Relaxed structures from a DFT study of an adlayer of NH on Al-terminated Al3Ti(110)

They can include metastable forms and reference structures, such as a clean host or a free molecule. Learned potentials proposed many of the starting structures, and made any amorphous part.

A slab (Al66H15N15Ti18), relaxed in rev-vdW-DF2 with the first 48 atoms held:
114
Lattice="10.842 0 0 -2.7105 12.9145 0 0 0 25" pbc="T T F"
Al 1.355 2.152 6
Al 4.066 2.152 6
Al 6.776 2.152 6
Al 9.487 2.152 6
Al -1.355 6.457 6
Al 1.355 6.457 6
Al 4.066 6.457 6
Al 6.776 6.457 6
Al -1.355 10.762 6
Al 1.355 10.762 6
Al 4.066 10.762 6
Al 6.776 10.762 6
Al 0 0 7.355
Ti 2.711 0 7.355
Al 5.421 0 7.355
Ti 8.132 0 7.355
Ti 0 4.305 7.355
Al 2.71 4.305 7.355
Ti 5.421 4.305 7.355
Al 8.132 4.305 7.355
Al 0 8.61 7.355
Ti 2.711 8.61 7.355
Al 5.421 8.61 7.355
Ti 8.131 8.61 7.355
Al 1.355 2.152 8.71
Al 4.066 2.152 8.71
Al 6.776 2.152 8.71
Al 9.487 2.152 8.71
Al -1.355 6.457 8.71
Al 1.355 6.457 8.71
Al 4.066 6.457 8.71
Al 6.776 6.457 8.71
Al -1.355 10.762 8.71
Al 1.355 10.762 8.71
Al 4.066 10.762 8.71
Al 6.776 10.762 8.71
Ti 0 0 10.066
Al 2.711 0 10.066
Ti 5.421 0 10.066
Al 8.132 0 10.066
Al 0 4.305 10.066
Ti 2.71 4.305 10.066
Al 5.421 4.305 10.066
Ti 8.132 4.305 10.066
Ti 0 8.61 10.066
Al 2.711 8.61 10.066
Ti 5.421 8.61 10.066
Al 8.131 8.61 10.066
Al 1.348 2.142 11.436
Al 4.033 2.149 11.443
Al 4.051 6.441 11.448
Al -1.341 6.458 11.395
Al 1.365 6.454 11.436
Al -1.345 10.75 11.397
Al 6.812 10.768 11.439
Al 9.51 2.143 11.5
Al 6.754 2.159 11.503
Al 6.765 6.458 11.45
Al 1.333 10.72 11.491
Al 4.08 10.744 11.493
Al 5.401 0.009 12.639
Al 8.092 4.294 12.675
Ti 0.022 4.36 12.735
Ti 5.322 4.359 12.714
Al 5.481 8.738 12.677
Ti 8.184 0.081 12.778
Al 2.674 4.329 12.753
Al 0.05 8.543 12.766
Ti 2.76 8.633 12.837
Al 8.124 12.899 12.752
Ti 2.641 0.051 12.965
Ti 8.195 8.636 12.953
Al -1.322 6.527 14.006
Al -1.324 10.77 13.962
Al 6.488 6.53 14.089
Al 1.273 2.339 14.218
Al 1.494 10.774 14.213
Al 4.152 2.461 14.283
Al 1.363 6.432 14.257
N 4.987 7.775 14.261
Al 6.739 10.945 14.266
N 8.23 3.587 14.444
N 2.849 12.169 14.358
Al 9.48 2.13 14.498
Al 6.854 2.254 14.467
Al 3.965 6.183 14.521
N 2.758 1.316 14.624
N -0.099 5.327 14.625
Al 4.052 10.738 14.566
N 8.108 0.878 14.675
N 5.477 5.096 14.693
N 8.15 9.859 14.722
N 8.024 7.111 14.834
N 2.692 9.482 14.777
N 0.008 11.52 14.901
H 5.042 8.368 15.103
H 2.729 12.843 15.126
H 8.26 4.258 15.219
H 8.083 0.14 15.393
H -0.072 4.713 15.448
H 5.579 4.411 15.453
H 2.635 8.71 15.454
H 2.739 0.879 15.55
N 0.064 2.338 15.582
N 5.426 2.304 15.578
N 2.569 6.471 15.633
N 5.501 10.903 15.614
H 8.202 9.444 15.654
H 8.053 7.5 15.781
H -0.089 11.902 15.845
H 0.201 1.836 16.463
H 5.354 1.826 16.478
H 2.376 5.928 16.479
H 5.656 10.448 16.516

A slab (Al66H15N15Ti18), relaxed in rev-vdW-DF2 with the first 48 atoms held:
114
Lattice="10.842 0 0 -2.7105 12.9145 0 0 0 25" pbc="T T F"
Al 1.355 2.152 6
Al 4.066 2.152 6
Al 6.776 2.152 6
Al 9.487 2.152 6
Al -1.355 6.457 6
Al 1.355 6.457 6
Al 4.066 6.457 6
Al 6.776 6.457 6
Al -1.355 10.762 6
Al 1.355 10.762 6
Al 4.066 10.762 6
Al 6.776 10.762 6
Al 0 0 7.355
Ti 2.711 0 7.355
Al 5.421 0 7.355
Ti 8.132 0 7.355
Ti 0 4.305 7.355
Al 2.71 4.305 7.355
Ti 5.421 4.305 7.355
Al 8.132 4.305 7.355
Al 0 8.61 7.355
Ti 2.711 8.61 7.355
Al 5.421 8.61 7.355
Ti 8.131 8.61 7.355
Al 1.355 2.152 8.71
Al 4.066 2.152 8.71
Al 6.776 2.152 8.71
Al 9.487 2.152 8.71
Al -1.355 6.457 8.71
Al 1.355 6.457 8.71
Al 4.066 6.457 8.71
Al 6.776 6.457 8.71
Al -1.355 10.762 8.71
Al 1.355 10.762 8.71
Al 4.066 10.762 8.71
Al 6.776 10.762 8.71
Ti 0 0 10.066
Al 2.711 0 10.066
Ti 5.421 0 10.066
Al 8.132 0 10.066
Al 0 4.305 10.066
Ti 2.71 4.305 10.066
Al 5.421 4.305 10.066
Ti 8.132 4.305 10.066
Ti 0 8.61 10.066
Al 2.711 8.61 10.066
Ti 5.421 8.61 10.066
Al 8.131 8.61 10.066
Al 1.347 2.163 11.422
Al 4.049 2.232 11.375
Al 1.332 6.414 11.441
Al 4.035 6.42 11.402
Al 6.711 6.45 11.371
Al 4.039 10.724 11.435
Al 9.476 2.11 11.451
Al 6.785 2.175 11.454
Al 9.446 6.475 11.518
Al -1.365 10.81 11.454
Al 1.359 10.767 11.473
Al 6.73 10.782 11.543
Al 0.039 0.156 12.735
Al 5.404 0.197 12.652
Al 8.018 4.537 12.689
Al -0.123 8.642 12.653
Al 5.226 8.579 12.664
Ti 2.798 0.05 12.753
Ti 8.037 0.017 12.812
Ti -0.084 4.319 12.825
Al 2.683 4.258 12.774
Ti 7.98 8.683 12.767
Ti 2.607 8.648 12.913
Ti 5.346 4.356 12.999
Al 4.073 2.096 14.012
Al 3.94 6.518 14.01
N 6.433 8.061 14
Al 7.176 2.324 14.1
Al 1.75 11.085 14.117
Al 1.552 2.237 14.18
N 8.733 3.557 14.19
Al 1.491 6.281 14.215
Al -1.283 10.987 14.179
N 3.435 12.137 14.157
N 0.351 7.852 14.324
Al 9.742 1.998 14.54
Al 6.877 6.325 14.493
Al -1.114 6.543 14.45
Al 4.246 10.442 14.491
N 8.111 12.206 14.459
Al 7.009 10.708 14.568
N 0.13 5.17 14.749
N 8.535 9.543 14.663
N 8.251 0.932 14.751
N 5.58 2.861 14.778
N 2.615 9.602 14.82
N 0.223 11.82 14.78
N 5.249 5.588 14.886
H 6.255 8.532 14.904
H 8.688 4.185 15.011
H 3.438 12.736 14.998
H 0.418 8.479 15.133
H -2.576 12.846 15.249
H 8.53 8.814 15.387
H 8.096 0.226 15.476
H 0.126 4.425 15.455
N 0.364 2.167 15.587
N 8.317 6.494 15.6
H 2.404 9.032 15.637
H 0.209 12.407 15.618
H 5.526 3.261 15.72
H 5.012 5.061 15.725
N 5.599 10.544 15.681
H 0.551 1.848 16.538
H 8.441 6.064 16.518
H 5.623 10.161 16.625

A slab (Al66H15N15Ti18), relaxed in rev-vdW-DF2 with the first 48 atoms held:
114
Lattice="10.842 0 0 -2.7105 12.9145 0 0 0 25" pbc="T T F"
Al 1.355 2.152 6
Al 4.066 2.152 6
Al 6.776 2.152 6
Al 9.487 2.152 6
Al -1.355 6.457 6
Al 1.355 6.457 6
Al 4.066 6.457 6
Al 6.776 6.457 6
Al -1.355 10.762 6
Al 1.355 10.762 6
Al 4.066 10.762 6
Al 6.776 10.762 6
Al 0 0 7.355
Ti 2.711 0 7.355
Al 5.421 0 7.355
Ti 8.132 0 7.355
Ti 0 4.305 7.355
Al 2.71 4.305 7.355
Ti 5.421 4.305 7.355
Al 8.132 4.305 7.355
Al 0 8.61 7.355
Ti 2.711 8.61 7.355
Al 5.421 8.61 7.355
Ti 8.131 8.61 7.355
Al 1.355 2.152 8.71
Al 4.066 2.152 8.71
Al 6.776 2.152 8.71
Al 9.487 2.152 8.71
Al -1.355 6.457 8.71
Al 1.355 6.457 8.71
Al 4.066 6.457 8.71
Al 6.776 6.457 8.71
Al -1.355 10.762 8.71
Al 1.355 10.762 8.71
Al 4.066 10.762 8.71
Al 6.776 10.762 8.71
Ti 0 0 10.066
Al 2.711 0 10.066
Ti 5.421 0 10.066
Al 8.132 0 10.066
Al 0 4.305 10.066
Ti 2.71 4.305 10.066
Al 5.421 4.305 10.066
Ti 8.132 4.305 10.066
Ti 0 8.61 10.066
Al 2.711 8.61 10.066
Ti 5.421 8.61 10.066
Al 8.131 8.61 10.066
Al 1.349 2.165 11.415
Al 4.053 2.232 11.373
Al 1.332 6.413 11.442
Al 4.034 6.418 11.402
Al 6.709 6.449 11.369
Al 4.038 10.723 11.435
Al 9.48 2.106 11.454
Al 6.788 2.174 11.456
Al 9.444 6.472 11.518
Al -1.367 10.813 11.457
Al 1.36 10.77 11.476
Al 6.73 10.778 11.54
Ti 2.8 0.052 12.745
Al 0.056 0.158 12.745
Al 5.408 0.193 12.653
Al 8.017 4.535 12.69
Al -0.128 8.636 12.654
Al 5.222 8.579 12.664
Ti 8.048 0.015 12.82
Al 2.68 4.248 12.779
Ti -0.083 4.319 12.822
Ti 7.974 8.676 12.763
Ti 2.602 8.649 12.915
Ti 5.344 4.356 12.997
Al 4.072 2.096 14.008
Al 3.938 6.514 14.009
N 6.428 8.058 14
Al 7.175 2.326 14.104
Al 1.741 11.105 14.126
Al 1.546 2.211 14.177
N 8.733 3.556 14.189
Al 1.489 6.281 14.214
Al -1.295 11.006 14.183
N 3.439 12.14 14.164
N 0.346 7.849 14.326
Al 9.741 1.999 14.542
Al 6.876 6.322 14.494
Al -1.116 6.538 14.453
Al 4.237 10.438 14.489
N 8.072 12.196 14.463
Al 7 10.681 14.571
N 0.131 5.168 14.746
N 8.544 9.539 14.65
N 8.248 0.938 14.758
N 5.576 2.857 14.78
N 2.6 9.606 14.811
N 0.211 11.824 14.799
N 5.247 5.588 14.886
H 6.242 8.525 14.906
H 8.692 4.184 15.011
H 3.446 12.742 15.002
H 0.411 8.479 15.132
H -2.626 12.831 15.258
H 8.548 8.812 15.378
H 8.098 0.227 15.479
H 0.13 4.422 15.452
N 0.362 2.171 15.592
N 8.315 6.488 15.601
H 2.386 9.04 15.631
H 0.191 12.416 15.631
H 5.52 3.255 15.722
H 5.009 5.061 15.725
N 5.59 10.513 15.681
H 0.549 1.829 16.535
H 8.434 6.068 16.525
H 5.601 10.146 16.632

A slab (Al66H18N18Ti18), relaxed in rev-vdW-DF2 with the first 48 atoms held:
120
Lattice="10.842 0 0 -2.7105 12.9145 0 0 0 25" pbc="T T F"
Al 1.355 2.152 6
Al 4.066 2.152 6
Al 6.776 2.152 6
Al 9.487 2.152 6
Al -1.355 6.457 6
Al 1.355 6.457 6
Al 4.066 6.457 6
Al 6.776 6.457 6
Al -1.355 10.762 6
Al 1.355 10.762 6
Al 4.066 10.762 6
Al 6.776 10.762 6
Al 0 0 7.355
Ti 2.711 0 7.355
Al 5.421 0 7.355
Ti 8.132 0 7.355
Ti 0 4.305 7.355
Al 2.71 4.305 7.355
Ti 5.421 4.305 7.355
Al 8.132 4.305 7.355
Al 0 8.61 7.355
Ti 2.711 8.61 7.355
Al 5.421 8.61 7.355
Ti 8.131 8.61 7.355
Al 1.355 2.152 8.71
Al 4.066 2.152 8.71
Al 6.776 2.152 8.71
Al 9.487 2.152 8.71
Al -1.355 6.457 8.71
Al 1.355 6.457 8.71
Al 4.066 6.457 8.71
Al 6.776 6.457 8.71
Al -1.355 10.762 8.71
Al 1.355 10.762 8.71
Al 4.066 10.762 8.71
Al 6.776 10.762 8.71
Ti 0 0 10.066
Al 2.711 0 10.066
Ti 5.421 0 10.066
Al 8.132 0 10.066
Al 0 4.305 10.066
Ti 2.71 4.305 10.066
Al 5.421 4.305 10.066
Ti 8.132 4.305 10.066
Ti 0 8.61 10.066
Al 2.711 8.61 10.066
Ti 5.421 8.61 10.066
Al 8.131 8.61 10.066
Al 1.345 2.129 11.476
Al 4.077 2.13 11.481
Al 6.765 2.129 11.477
Al 9.498 2.13 11.481
Al 1.366 6.435 11.481
Al 4.055 6.434 11.476
Al 6.787 6.435 11.48
Al 9.476 6.434 11.476
Al -1.344 10.74 11.481
Al 1.344 10.739 11.476
Al 4.077 10.74 11.481
Al 6.765 10.739 11.476
Ti 2.71 0.045 12.72
Ti 8.131 0.045 12.721
Ti 0 4.349 12.72
Al 2.711 4.275 12.708
Ti 5.421 4.35 12.72
Al 8.132 4.276 12.708
Al 0 8.58 12.708
Al 5.421 8.579 12.708
Ti 2.71 8.654 12.72
Ti 8.131 8.654 12.72
Al 2.711 12.884 12.707
Al 8.132 12.886 12.708
Al 1.387 2.091 14.425
Al 4.019 2.096 14.422
Al 6.809 2.091 14.423
Al 9.44 2.096 14.424
Al -1.323 6.396 14.424
Al 1.308 6.402 14.423
Al 4.098 6.396 14.424
Al 6.729 6.402 14.424
Al -1.402 10.706 14.423
Al 1.387 10.701 14.424
Al 4.019 10.706 14.422
Al 6.809 10.7 14.423
N 2.7 3.461 14.453
N 8.121 3.461 14.452
N -0.011 7.766 14.453
N 5.411 7.766 14.452
N 2.7 12.07 14.452
N 8.12 12.07 14.452
N 2.705 0.743 14.604
N 8.126 0.743 14.604
N -0.006 5.048 14.603
N 5.415 5.048 14.603
N 2.705 9.353 14.603
N 8.126 9.353 14.603
H 2.697 4.156 15.21
H 8.118 4.155 15.21
H -0.013 8.461 15.21
H 5.408 8.461 15.21
H 2.697 12.766 15.209
H 8.117 12.765 15.21
H 2.706 0.005 15.325
H 8.127 0.005 15.325
H -0.004 4.311 15.324
H 5.416 4.31 15.324
H 2.706 8.615 15.325
H 8.128 8.615 15.325
N -0.007 2.12 15.574
N 5.414 2.12 15.572
N 2.703 6.425 15.572
N 8.124 6.425 15.573
N -0.008 10.73 15.572
N 5.413 10.729 15.572
H -0.008 1.801 16.544
H 5.413 1.802 16.542
H 2.702 6.103 16.541
H 8.123 6.103 16.542
H -0.009 10.41 16.542
H 5.412 10.41 16.542

A slab (Al66H18N18Ti18), relaxed in rev-vdW-DF2 with the first 48 atoms held:
120
Lattice="10.842 0 0 -2.7105 12.9145 0 0 0 25" pbc="T T F"
Al 1.355 2.152 6
Al 4.066 2.152 6
Al 6.776 2.152 6
Al 9.487 2.152 6
Al -1.355 6.457 6
Al 1.355 6.457 6
Al 4.066 6.457 6
Al 6.776 6.457 6
Al -1.355 10.762 6
Al 1.355 10.762 6
Al 4.066 10.762 6
Al 6.776 10.762 6
Al 0 0 7.355
Ti 2.711 0 7.355
Al 5.421 0 7.355
Ti 8.132 0 7.355
Ti 0 4.305 7.355
Al 2.71 4.305 7.355
Ti 5.421 4.305 7.355
Al 8.132 4.305 7.355
Al 0 8.61 7.355
Ti 2.711 8.61 7.355
Al 5.421 8.61 7.355
Ti 8.131 8.61 7.355
Al 1.355 2.152 8.71
Al 4.066 2.152 8.71
Al 6.776 2.152 8.71
Al 9.487 2.152 8.71
Al -1.355 6.457 8.71
Al 1.355 6.457 8.71
Al 4.066 6.457 8.71
Al 6.776 6.457 8.71
Al -1.355 10.762 8.71
Al 1.355 10.762 8.71
Al 4.066 10.762 8.71
Al 6.776 10.762 8.71
Ti 0 0 10.066
Al 2.711 0 10.066
Ti 5.421 0 10.066
Al 8.132 0 10.066
Al 0 4.305 10.066
Ti 2.71 4.305 10.066
Al 5.421 4.305 10.066
Ti 8.132 4.305 10.066
Ti 0 8.61 10.066
Al 2.711 8.61 10.066
Ti 5.421 8.61 10.066
Al 8.131 8.61 10.066
Al 9.439 2.138 11.399
Al 4.037 2.182 11.441
Al 1.261 6.47 11.388
Al 6.713 6.513 11.399
Al 4.03 10.695 11.426
Al -1.397 10.816 11.429
Al 1.347 10.758 11.445
Al 6.745 2.14 11.464
Al 1.357 2.23 11.54
Al 4.031 6.515 11.486
Al 9.425 6.45 11.455
Al 6.746 10.815 11.607
Al 10.764 0.206 12.633
Al 7.997 4.368 12.608
Al 2.555 4.58 12.646
Al -0.115 8.755 12.599
Al 5.379 0.098 12.663
Al 5.361 8.632 12.68
Ti -0.178 4.299 12.777
Ti 2.526 8.549 12.785
Ti 5.282 12.878 12.776
Ti 2.735 0.074 13.011
Ti 5.32 4.371 12.999
Ti 8.11 8.681 12.992
Al 6.913 6.325 13.959
Al 7.289 2.261 14.104
Al -0.926 6.623 14.071
Al -1.248 10.85 14.127
Al 1.919 10.903 14.059
Al 4.244 2.175 14.159
N 8.791 3.577 14.184
N 0.548 7.937 14.204
N 3.539 12.036 14.151
N 3.201 3.848 14.26
N -2.285 12.481 14.342
Al 1.648 2.666 14.52
Al 9.854 2.075 14.611
N 5.388 8.609 14.605
Al 7.018 11.333 14.605
N 8.444 0.875 14.692
N 0.212 5.239 14.686
Al 1.632 6.438 14.651
N 2.849 9.447 14.746
N 8.18 9.827 14.748
N 2.809 1.212 14.778
N 5.407 5.687 14.769
Al 4.217 7.12 14.794
N 8.324 7.076 14.828
Al 4.477 10.358 14.805
N 5.776 2.758 14.946
N 0.344 11.328 14.858
H 8.695 4.219 14.986
H 3.413 4.476 15.048
H 0.467 8.601 14.989
H 3.516 12.648 14.985
H 0.718 0.202 15.093
H 6.31 8.623 15.052
H 8.233 0.256 15.498
H 0.025 4.61 15.481
H 2.525 8.89 15.546
H 2.776 0.669 15.641
H 5.491 5.139 15.629
H 8.244 9.323 15.636
N 0.321 2.495 15.791
H 8.256 7.395 15.801
H 0.35 11.717 15.809
H 5.762 3.154 15.892
N 5.705 11.206 15.902
N 2.841 6.758 15.958
H 0.509 2.006 16.669
H 6.021 10.624 16.689
H 2.96 6.208 16.811

A slab (Al66H18N18Ti18), relaxed in rev-vdW-DF2 with the first 48 atoms held:
120
Lattice="10.842 0 0 -2.7105 12.9145 0 0 0 25" pbc="T T F"
Al 1.355 2.152 6
Al 4.066 2.152 6
Al 6.776 2.152 6
Al 9.487 2.152 6
Al -1.355 6.457 6
Al 1.355 6.457 6
Al 4.066 6.457 6
Al 6.776 6.457 6
Al -1.355 10.762 6
Al 1.355 10.762 6
Al 4.066 10.762 6
Al 6.776 10.762 6
Al 0 0 7.355
Ti 2.711 0 7.355
Al 5.421 0 7.355
Ti 8.132 0 7.355
Ti 0 4.305 7.355
Al 2.71 4.305 7.355
Ti 5.421 4.305 7.355
Al 8.132 4.305 7.355
Al 0 8.61 7.355
Ti 2.711 8.61 7.355
Al 5.421 8.61 7.355
Ti 8.131 8.61 7.355
Al 1.355 2.152 8.71
Al 4.066 2.152 8.71
Al 6.776 2.152 8.71
Al 9.487 2.152 8.71
Al -1.355 6.457 8.71
Al 1.355 6.457 8.71
Al 4.066 6.457 8.71
Al 6.776 6.457 8.71
Al -1.355 10.762 8.71
Al 1.355 10.762 8.71
Al 4.066 10.762 8.71
Al 6.776 10.762 8.71
Ti 0 0 10.066
Al 2.711 0 10.066
Ti 5.421 0 10.066
Al 8.132 0 10.066
Al 0 4.305 10.066
Ti 2.71 4.305 10.066
Al 5.421 4.305 10.066
Ti 8.132 4.305 10.066
Ti 0 8.61 10.066
Al 2.711 8.61 10.066
Ti 5.421 8.61 10.066
Al 8.131 8.61 10.066
Al 4.009 2.136 11.531
Al 9.43 2.136 11.531
Al 1.299 2.168 11.53
Al 6.72 2.167 11.53
Al 1.298 6.441 11.531
Al 6.719 6.441 11.531
Al 4.009 6.472 11.53
Al 9.43 6.472 11.53
Al -1.412 10.746 11.531
Al 4.009 10.746 11.531
Al 1.299 10.777 11.53
Al 6.72 10.777 11.53
Al 5.328 -0.001 12.523
Al 10.749 -0.001 12.523
Al 2.617 4.304 12.523
Al 8.038 4.304 12.523
Al -0.093 8.608 12.523
Al 5.328 8.608 12.523
Ti 2.542 -0.001 13.024
Ti 7.963 -0.001 13.024
Ti -0.169 4.304 13.024
Ti 5.252 4.304 13.024
Ti 2.542 8.609 13.024
Ti 7.963 8.609 13.024
Al 4.442 1.596 14.313
Al 9.864 1.596 14.312
Al 1.732 2.709 14.314
Al 7.153 2.709 14.315
Al 1.732 5.901 14.312
Al 7.153 5.901 14.313
Al -0.979 7.014 14.315
Al 4.443 7.014 14.314
Al -0.978 10.206 14.312
Al 4.443 10.205 14.312
Al 1.732 11.319 14.313
Al 7.153 11.319 14.313
N 0.033 0 14.46
N 5.454 0 14.46
N 2.744 4.305 14.46
N 8.165 4.305 14.46
N 0.033 8.61 14.46
N 5.454 8.609 14.46
N 2.736 1.325 14.877
N 8.158 1.325 14.878
N 0.026 2.98 14.878
N 5.447 2.979 14.879
N 0.026 5.63 14.878
N 5.447 5.63 14.878
N 2.737 7.284 14.879
N 8.158 7.284 14.879
N 2.737 9.935 14.877
N 8.158 9.934 14.876
N 0.026 11.589 14.878
N 5.447 11.589 14.877
H 0.903 0.001 14.999
H 6.324 0.001 15
H 3.614 4.306 14.999
H 9.034 4.305 15
H 0.903 8.61 15
H 6.324 8.609 14.999
H 2.605 0.911 15.805
H 8.028 0.913 15.806
H -0.106 3.393 15.806
H 5.315 3.393 15.806
H -0.105 5.217 15.806
H 5.316 5.217 15.806
H 2.605 7.697 15.806
H 8.026 7.696 15.807
H 2.605 9.521 15.804
H 8.026 9.52 15.803
H -0.105 12.002 15.806
H 5.314 12.004 15.804

A slab (Al66H21N21Ti18), relaxed in rev-vdW-DF2 with the first 48 atoms held:
126
Lattice="10.842 0 0 -2.7105 12.9145 0 0 0 25" pbc="T T F"
Al 1.355 2.152 6
Al 4.066 2.152 6
Al 6.776 2.152 6
Al 9.487 2.152 6
Al -1.355 6.457 6
Al 1.355 6.457 6
Al 4.066 6.457 6
Al 6.776 6.457 6
Al -1.355 10.762 6
Al 1.355 10.762 6
Al 4.066 10.762 6
Al 6.776 10.762 6
Al 0 0 7.355
Ti 2.711 0 7.355
Al 5.421 0 7.355
Ti 8.132 0 7.355
Ti 0 4.305 7.355
Al 2.71 4.305 7.355
Ti 5.421 4.305 7.355
Al 8.132 4.305 7.355
Al 0 8.61 7.355
Ti 2.711 8.61 7.355
Al 5.421 8.61 7.355
Ti 8.131 8.61 7.355
Al 1.355 2.152 8.71
Al 4.066 2.152 8.71
Al 6.776 2.152 8.71
Al 9.487 2.152 8.71
Al -1.355 6.457 8.71
Al 1.355 6.457 8.71
Al 4.066 6.457 8.71
Al 6.776 6.457 8.71
Al -1.355 10.762 8.71
Al 1.355 10.762 8.71
Al 4.066 10.762 8.71
Al 6.776 10.762 8.71
Ti 0 0 10.066
Al 2.711 0 10.066
Ti 5.421 0 10.066
Al 8.132 0 10.066
Al 0 4.305 10.066
Ti 2.71 4.305 10.066
Al 5.421 4.305 10.066
Ti 8.132 4.305 10.066
Ti 0 8.61 10.066
Al 2.711 8.61 10.066
Ti 5.421 8.61 10.066
Al 8.131 8.61 10.066
Al 1.409 2.17 11.304
Al 1.35 6.46 11.282
Al 4.171 6.486 11.32
Al 4.022 10.727 11.253
Al 6.835 10.725 11.316
Al 9.448 2.119 11.372
Al 6.734 2.128 11.544
Al 9.492 6.363 11.468
Al -1.289 10.741 11.521
Al 4.044 2.207 11.576
Al 6.833 6.5 11.58
Al 1.364 10.727 11.559
Al 0.228 8.493 12.618
Al 8.12 12.682 12.714
Ti 8.154 0.003 12.762
Ti 2.68 0.147 12.77
Al 8.158 4.249 12.771
Ti 5.375 4.398 12.751
Al 2.746 4.756 12.8
Ti 8.355 8.636 12.755
Al 2.718 12.711 12.817
Ti 0.032 4.275 12.89
Ti 2.82 8.477 12.878
Al 5.592 8.937 13.013
H 4.548 11.147 13.206
H 0.425 1.798 13.333
N 5.2 10.657 13.867
N 0.093 2.561 13.952
H 1.704 6.795 13.972
N 2.586 6.257 14.058
N -0.799 8.114 14.091
Al 6.793 2.139 14.298
Al 6.587 6.471 14.327
Al 1.391 10.615 14.384
Al -1.673 10.767 14.352
Al 3.68 2.512 14.452
Al -1.238 6.364 14.456
N 2.426 0.994 14.588
N 8.137 3.501 14.564
N 5.223 5.179 14.646
N 5.274 7.855 14.603
N 7.742 9.499 14.621
N 2.697 11.998 14.639
N 7.853 12.148 14.553
N 8.108 0.828 14.656
H -0.622 8.679 14.935
N 2.659 9.3 14.885
Al 9.398 2.155 15.025
N 0.098 5.195 15.023
Al 6.572 10.888 15.116
H 2.718 0.179 15.163
H 7.952 4.303 15.187
Al 4.044 6.578 15.2
H 7.918 8.696 15.245
H 2.486 12.826 15.218
H 8.032 12.913 15.224
N 5.271 2.159 15.291
H 5.344 4.365 15.268
Al 3.916 10.661 15.282
N -0.151 10.822 15.323
H 7.976 0.141 15.416
N 8.045 6.381 15.406
H 5.487 8.51 15.373
Al 1.197 2.189 15.46
H -0.393 4.512 15.622
Al 1.858 5.307 15.633
H 2.43 8.589 15.597
N 2.491 3.515 15.735
H 5.33 2.028 16.307
H -0.142 10.807 16.347
N -0.303 1.887 16.439
H 7.979 6.201 16.411
N 5.311 10.863 16.448
H 3.035 3.47 16.608
N 2.938 6.405 16.643
H 10.368 1.648 17.411
H 5.375 10.89 17.462
H 3.13 6.398 17.642

A slab (Al66H21N21Ti18), relaxed in rev-vdW-DF2 with the first 48 atoms held:
126
Lattice="10.842 0 0 -2.7105 12.9145 0 0 0 25" pbc="T T F"
Al 1.355 2.152 6
Al 4.066 2.152 6
Al 6.776 2.152 6
Al 9.487 2.152 6
Al -1.355 6.457 6
Al 1.355 6.457 6
Al 4.066 6.457 6
Al 6.776 6.457 6
Al -1.355 10.762 6
Al 1.355 10.762 6
Al 4.066 10.762 6
Al 6.776 10.762 6
Al 0 0 7.355
Ti 2.711 0 7.355
Al 5.421 0 7.355
Ti 8.132 0 7.355
Ti 0 4.305 7.355
Al 2.71 4.305 7.355
Ti 5.421 4.305 7.355
Al 8.132 4.305 7.355
Al 0 8.61 7.355
Ti 2.711 8.61 7.355
Al 5.421 8.61 7.355
Ti 8.131 8.61 7.355
Al 1.355 2.152 8.71
Al 4.066 2.152 8.71
Al 6.776 2.152 8.71
Al 9.487 2.152 8.71
Al -1.355 6.457 8.71
Al 1.355 6.457 8.71
Al 4.066 6.457 8.71
Al 6.776 6.457 8.71
Al -1.355 10.762 8.71
Al 1.355 10.762 8.71
Al 4.066 10.762 8.71
Al 6.776 10.762 8.71
Ti 0 0 10.066
Al 2.711 0 10.066
Ti 5.421 0 10.066
Al 8.132 0 10.066
Al 0 4.305 10.066
Ti 2.71 4.305 10.066
Al 5.421 4.305 10.066
Ti 8.132 4.305 10.066
Ti 0 8.61 10.066
Al 2.711 8.61 10.066
Ti 5.421 8.61 10.066
Al 8.131 8.61 10.066
Al 1.41 2.147 11.323
Al 9.438 2.165 11.286
Al 6.796 10.714 11.3
Al 4.025 10.76 11.309
Al 1.377 6.363 11.365
Al 9.471 6.365 11.377
Al 4.076 2.183 11.528
Al 6.748 2.187 11.532
Al 4.032 6.433 11.47
Al 6.82 6.429 11.482
Al -1.297 10.699 11.532
Al 1.348 10.755 11.54
Ti 2.701 0.089 12.715
Ti 5.415 4.414 12.716
Al 0.023 8.299 12.712
Al 2.714 12.886 12.732
Ti 8.136 0.061 12.781
Ti 0.007 4.333 12.816
Al 2.702 4.398 12.81
Al 8.143 4.37 12.813
Al 5.439 8.296 12.762
Ti 2.72 8.696 12.765
Ti 8.148 8.688 12.773
Al 8.129 12.551 12.758
H -0.126 1.683 13.123
H 5.431 10.354 13.236
N -0.022 2.522 13.716
N 5.433 11.246 13.756
N -1.277 7.918 14.015
N 1.335 7.893 14.012
Al 3.938 2.159 14.33
Al 1.543 10.788 14.327
Al 6.894 2.163 14.38
Al -1.542 10.706 14.434
Al 9.343 6.181 14.549
N 2.537 0.866 14.597
N 2.655 3.525 14.592
N 8.156 3.571 14.623
N 5.425 5.006 14.638
Al 1.48 6.159 14.57
Al 4.109 6.34 14.612
Al 6.695 6.393 14.58
N 5.367 7.722 14.58
N 3.069 9.661 14.634
N 2.7 12.279 14.578
N 8.306 0.935 14.673
N 7.759 9.594 14.696
N 8.14 12.192 14.655
N -0.018 5.164 14.842
H -1.077 8.429 14.889
H 1.135 8.436 14.866
Al 1.331 2.274 15.02
Al 9.505 2.331 15.07
Al 4.098 11.124 15.095
Al 6.719 11.064 15.142
H 2.628 0.041 15.21
H 5.206 0.181 15.171
H 0.243 0.071 15.26
H 2.914 4.221 15.303
H 5.434 4.201 15.288
H 7.873 4.285 15.304
H 5.36 8.463 15.287
H 7.833 8.793 15.337
H 2.99 8.885 15.303
N 0.032 10.572 15.318
H 8.219 0.245 15.443
N 5.396 2.162 15.423
H -0.009 4.504 15.634
N 2.78 6.313 15.834
N 8.031 6.388 15.796
N 0.023 2.273 16.299
H 0.075 10.419 16.329
H 5.392 1.976 16.429
N 5.388 11.227 16.378
H 2.857 5.795 16.71
H 7.938 5.884 16.68
H 0.039 2.153 17.308
H 5.372 11.203 17.392
